Relaxed structures from a DFT study of COS adsorbed on bare NiSi(010), in the setting Pnma, whose b is the shortest axis

They can include metastable forms and reference structures, such as a clean host or a free molecule. Learned potentials proposed many of the starting structures, and made any amorphous part.

A slab (CNi40OSSi40), relaxed in r2SCAN+rVV10 with the first 32 atoms held:
83
Lattice="10.1792 0 0 0 11.0949 0 0 0 24" pbc="T T F"
Si 4.181 0.468 5
Si 9.271 0.468 5
Si 1.636 2.305 5
Si 6.726 2.305 5
Ni 5.048 3.819 5
Ni 10.138 3.819 5
Ni 2.503 4.502 5
Ni 7.593 4.502 5
Si 4.181 6.016 5
Si 9.271 6.016 5
Si 1.636 7.853 5
Si 6.726 7.853 5
Ni 5.048 9.367 5
Ni 10.138 9.367 5
Ni 2.503 10.049 5
Ni 7.593 10.049 5
Ni 2.586 1.046 6.674
Ni 7.676 1.046 6.674
Ni 0.041 1.728 6.674
Ni 5.131 1.728 6.674
Si 3.453 3.242 6.674
Si 8.543 3.242 6.674
Si 0.908 5.079 6.674
Si 5.998 5.079 6.674
Ni 2.586 6.593 6.674
Ni 7.676 6.593 6.674
Ni 0.041 7.276 6.674
Ni 5.131 7.276 6.674
Si 3.453 8.79 6.674
Si 8.543 8.79 6.674
Si 0.908 10.627 6.674
Si 5.998 10.627 6.674
Si 1.61 2.284 8.344
Ni 7.575 4.467 8.346
Si 4.192 5.946 8.285
Si 9.251 5.954 8.27
Si 1.639 7.941 8.264
Si 6.716 7.916 8.294
Ni 10.122 9.412 8.348
Ni 2.495 10.091 8.32
Ni 7.591 10.096 8.334
Si 4.194 0.498 8.363
Si 9.286 0.513 8.395
Si 6.719 2.272 8.373
Ni 5.037 3.779 8.357
Ni 10.121 3.78 8.358
Ni 2.486 4.46 8.365
Ni 5.025 9.408 8.38
Ni 2.584 6.613 9.816
Ni 0.028 7.282 9.821
Si 0.877 5.144 9.949
Ni 7.679 6.618 9.884
Ni 5.111 7.272 9.889
Ni 2.582 1.065 9.992
Si 5.997 5.123 9.981
Si 3.385 8.775 10.014
Si 8.522 8.77 9.967
Ni 7.675 1.075 10.104
Ni 5.106 1.705 10.126
Si 3.454 3.246 10.095
Si 8.585 3.25 10.075
Si 0.99 10.555 10.107
Si 6.032 10.629 10.067
Ni 0.065 1.673 10.179
Ni 2.443 4.69 11.491
Ni 7.602 4.66 11.518
Ni 10.092 9.181 11.543
Ni 5.02 9.261 11.472
Si 9.269 0.213 11.623
Si 6.733 2.555 11.615
Ni 5.003 3.948 11.557
Ni 10.116 3.968 11.555
Si 4.221 6.084 11.614
Si 9.364 6.137 11.641
Si 1.612 7.634 11.602
Si 6.752 7.777 11.614
Ni 7.542 9.919 11.583
Si 4.155 0.269 11.656
Si 1.657 2.516 11.686
Ni 2.421 9.814 11.773
C 2.901 0.566 13.022
O 2.121 1.662 13.079
S 2.536 10.305 13.968

A slab (CNi40OSSi40), relaxed in r2SCAN+rVV10 with the first 32 atoms held:
83
Lattice="10.1792 0 0 0 11.0949 0 0 0 24" pbc="T T F"
Si 4.181 0.468 5
Si 9.271 0.468 5
Si 1.636 2.305 5
Si 6.726 2.305 5
Ni 5.048 3.819 5
Ni 10.138 3.819 5
Ni 2.503 4.502 5
Ni 7.593 4.502 5
Si 4.181 6.016 5
Si 9.271 6.016 5
Si 1.636 7.853 5
Si 6.726 7.853 5
Ni 5.048 9.367 5
Ni 10.138 9.367 5
Ni 2.503 10.049 5
Ni 7.593 10.049 5
Ni 2.586 1.046 6.674
Ni 7.676 1.046 6.674
Ni 0.041 1.728 6.674
Ni 5.131 1.728 6.674
Si 3.453 3.242 6.674
Si 8.543 3.242 6.674
Si 0.908 5.079 6.674
Si 5.998 5.079 6.674
Ni 2.586 6.593 6.674
Ni 7.676 6.593 6.674
Ni 0.041 7.276 6.674
Ni 5.131 7.276 6.674
Si 3.453 8.79 6.674
Si 8.543 8.79 6.674
Si 0.908 10.627 6.674
Si 5.998 10.627 6.674
Si 9.253 5.923 8.247
Ni 10.122 3.773 8.346
Ni 7.562 4.45 8.339
Si 4.191 5.942 8.284
Si 1.657 7.946 8.263
Si 6.7 7.928 8.274
Ni 10.121 9.414 8.345
Ni 2.507 10.099 8.331
Si 4.2 0.526 8.39
Si 9.254 0.507 8.366
Si 6.716 2.233 8.414
Si 1.632 2.281 8.354
Ni 5.039 3.764 8.36
Ni 2.493 4.456 8.373
Ni 5.028 9.428 8.392
Ni 7.58 10.103 8.354
Ni 2.593 6.605 9.834
Ni 7.668 6.604 9.818
Ni 0.039 7.272 9.753
Si 0.877 5.154 9.94
Ni 5.125 7.26 9.884
Si 8.513 8.737 9.935
Ni 2.583 1.056 10.041
Si 5.986 5.111 9.971
Si 3.412 8.755 10.004
Ni 0.022 1.704 10.054
Si 3.456 3.235 10.116
Si 8.57 3.281 10.078
Si 0.949 10.576 10.071
Si 6.065 10.63 10.101
Ni 7.693 1.103 10.226
Ni 5.118 1.692 10.21
Ni 2.443 4.676 11.503
Ni 7.593 4.726 11.522
Ni 10.1 9.117 11.47
Ni 5.053 9.221 11.485
Si 1.554 2.533 11.616
Ni 4.998 3.968 11.577
Ni 10.069 4.051 11.55
Si 4.225 6.102 11.627
Si 9.338 6.255 11.627
Si 1.625 7.63 11.626
Si 6.819 7.75 11.616
Ni 7.615 9.914 11.575
Si 4.11 0.196 11.656
Si 9.391 0.233 11.695
Si 6.748 2.609 11.674
Ni 2.413 9.826 11.68
C 1.418 1.132 12.895
O 0.2 0.693 13.118
S 2.747 0.203 13.55

A slab (CNi40OSSi40), relaxed in rev-vdW-DF2 with the first 32 atoms held:
83
Lattice="10.2708 0 0 0 11.1947 0 0 0 24.216" pbc="T T F"
Si 4.219 0.472 5.045
Si 9.354 0.472 5.045
Si 1.651 2.326 5.045
Si 6.787 2.326 5.045
Ni 5.093 3.853 5.045
Ni 10.229 3.853 5.045
Ni 2.526 4.543 5.045
Ni 7.661 4.543 5.045
Si 4.219 6.07 5.045
Si 9.354 6.07 5.045
Si 1.651 7.924 5.045
Si 6.787 7.924 5.045
Ni 5.093 9.451 5.045
Ni 10.229 9.451 5.045
Ni 2.526 10.139 5.045
Ni 7.661 10.139 5.045
Ni 2.609 1.055 6.734
Ni 7.745 1.055 6.734
Ni 0.041 1.744 6.734
Ni 5.177 1.744 6.734
Si 3.484 3.271 6.734
Si 8.62 3.271 6.734
Si 0.916 5.125 6.734
Si 6.052 5.125 6.734
Ni 2.609 6.652 6.734
Ni 7.745 6.652 6.734
Ni 0.041 7.341 6.734
Ni 5.177 7.341 6.734
Si 3.484 8.869 6.734
Si 8.62 8.869 6.734
Si 0.916 10.723 6.734
Si 6.052 10.723 6.734
Si 9.321 6.006 8.342
Si 4.227 0.515 8.445
Si 9.326 0.503 8.43
Si 1.633 2.31 8.417
Ni 5.082 3.815 8.424
Ni 10.21 3.822 8.413
Ni 2.515 4.506 8.445
Ni 7.629 4.503 8.406
Si 4.213 6.024 8.379
Si 1.655 7.991 8.357
Si 6.745 7.969 8.368
Ni 10.212 9.49 8.419
Ni 2.526 10.175 8.399
Ni 7.647 10.179 8.414
Si 6.763 2.267 8.47
Ni 5.072 9.499 8.457
Ni 0.03 7.336 9.895
Si 0.891 5.192 10.031
Ni 2.608 6.669 9.976
Ni 7.729 6.669 9.96
Ni 5.162 7.323 10.026
Si 8.591 8.827 10.029
Ni 2.614 1.065 10.094
Ni 0.017 1.719 10.12
Si 8.64 3.302 10.139
Si 6.049 5.146 10.067
Si 3.45 8.847 10.099
Si 0.962 10.689 10.139
Si 3.503 3.252 10.171
Si 6.128 10.722 10.153
Ni 7.758 1.113 10.268
Ni 5.175 1.704 10.253
Ni 10.162 4.037 11.628
Ni 2.465 4.647 11.589
Ni 7.657 4.698 11.625
Ni 10.188 9.266 11.559
Ni 5.088 9.365 11.586
Si 4.154 0.25 11.746
Si 1.567 2.51 11.687
Ni 5.051 3.96 11.668
Si 4.236 6.09 11.736
Si 9.4 6.227 11.738
Si 1.62 7.776 11.738
Si 6.848 7.887 11.729
Ni 7.68 10.044 11.669
Si 9.46 0.276 11.783
Si 6.806 2.571 11.785
Ni 2.437 9.965 11.774
C 1.421 1.127 12.991
O 0.199 0.701 13.237
S 2.769 0.226 13.659

A slab (CNi40OSSi40), relaxed in vdW-DF2 with the first 32 atoms held:
83
Lattice="10.5823 0 0 0 11.5342 0 0 0 24.9504" pbc="T T F"
Si 4.347 0.486 5.198
Si 9.638 0.486 5.198
Si 1.701 2.396 5.198
Si 6.992 2.396 5.198
Ni 5.248 3.97 5.198
Ni 10.54 3.97 5.198
Ni 2.602 4.68 5.198
Ni 7.894 4.68 5.198
Si 4.347 6.254 5.198
Si 9.638 6.254 5.198
Si 1.701 8.164 5.198
Si 6.992 8.164 5.198
Ni 5.248 9.738 5.198
Ni 10.54 9.738 5.198
Ni 2.602 10.447 5.198
Ni 7.894 10.447 5.198
Ni 2.688 1.087 6.938
Ni 7.98 1.087 6.938
Ni 0.043 1.796 6.938
Ni 5.334 1.796 6.938
Si 3.59 3.37 6.938
Si 8.881 3.37 6.938
Si 0.944 5.28 6.938
Si 6.236 5.28 6.938
Ni 2.688 6.854 6.938
Ni 7.98 6.854 6.938
Ni 0.043 7.564 6.938
Ni 5.334 7.564 6.938
Si 3.59 9.138 6.938
Si 8.881 9.138 6.938
Si 0.944 11.048 6.938
Si 6.236 11.048 6.938
Si 9.603 0.478 8.646
Si 1.671 2.419 8.63
Si 4.321 6.223 8.648
Si 9.586 6.211 8.608
Si 1.685 8.214 8.629
Si 6.936 8.194 8.634
Ni 2.621 10.436 8.64
Si 4.345 0.487 8.663
Si 6.953 2.38 8.688
Ni 5.258 3.985 8.665
Ni 10.537 3.984 8.653
Ni 2.614 4.632 8.705
Ni 7.881 4.636 8.653
Ni 5.251 9.795 8.704
Ni 10.541 9.783 8.678
Ni 7.9 10.443 8.654
Ni 2.693 1.12 10.322
Si 0.929 5.375 10.332
Ni 2.663 6.893 10.339
Ni 7.931 6.907 10.328
Ni 10.58 7.533 10.256
Si 8.852 9.074 10.343
Ni 0.003 1.744 10.37
Si 3.63 3.289 10.441
Si 8.898 3.341 10.392
Si 6.248 5.33 10.378
Ni 5.293 7.52 10.39
Si 3.567 9.086 10.4
Si 1.015 11.076 10.396
Si 6.335 11.076 10.413
Ni 7.97 1.174 10.504
Ni 5.327 1.719 10.508
Ni 2.549 4.679 11.847
Ni 10.523 9.659 11.798
Ni 5.23 4.028 11.931
Ni 10.483 4.092 11.865
Ni 7.896 4.72 11.895
Ni 5.231 9.75 11.875
Si 1.593 2.549 11.979
Ni 2.531 10.293 12.041
Ni 7.938 10.411 11.95
Si 4.247 0.295 12.072
Si 9.752 0.313 12.111
Si 6.994 2.593 12.131
Si 4.314 6.144 12.063
Si 9.637 6.248 12.062
Si 1.612 8.128 12.086
Si 7 8.281 12.066
C 1.434 1.222 13.35
O 0.207 0.771 13.577
S 2.795 0.368 14.059
